Relaxed surfaces of ZrTiAs (I4/mmm)

Miller indices refer to the conventional cell with roughly a = 3.8 Å, c = 14.9 Å. A slab's termination, or an adsorbate's site, needn't be the most stable one. Unless it was free, the lattice is the bulk crystal's, which may come from another functional.

A (001) slab (2 As, 2 Ti and 2 Zr atoms), relaxed in RPBE:
6
Lattice="3.8166 0 0 0 3.8166 0 0 0 20.3617" pbc="T T F"
Zr 0 0 7.766
As 1.908 1.908 8.219
Ti 1.908 0 10.181
Ti 0 1.908 10.181
As 1.908 1.908 12.143
Zr 0 0 12.596

A (001) slab with H added as an adsorbate (4 As, 1 H, 4 Ti and 4 Zr atoms), relaxed in RPBE with the first 8 atoms held:
13
Lattice="3.8166 3.8166 0 -3.8166 3.8166 0 0 0 20.3617" pbc="T T F"
Zr 0 0 6.516
Zr 0 3.817 6.516
As -1.908 1.908 6.969
As 1.908 1.908 6.969
Ti 0 1.908 8.931
Ti -1.908 3.817 8.931
Ti 1.908 3.817 8.931
Ti 0 5.725 8.931
As -1.78 1.908 10.874
As 1.78 1.908 10.874
Zr 0 4.009 11.517
Zr 0 7.44 11.518
H 0 5.725 12.725

A (001) slab with H added as an adsorbate (4 As, 1 H, 4 Ti and 4 Zr atoms), relaxed in RPBE with the first 8 atoms held:
13
Lattice="3.8166 3.8166 0 -3.8166 3.8166 0 0 0 20.3617" pbc="T T F"
Zr 0 0 6.516
Zr 0 3.817 6.516
As -1.908 1.908 6.969
As 1.908 1.908 6.969
Ti 0 1.908 8.931
Ti -1.908 3.817 8.931
Ti 1.908 3.817 8.931
Ti 0 5.725 8.931
As -1.903 1.913 10.901
As 1.908 1.908 10.898
Zr -0.002 3.814 11.404
Zr 0.01 0.01 11.6
H 3.275 3.275 13.352
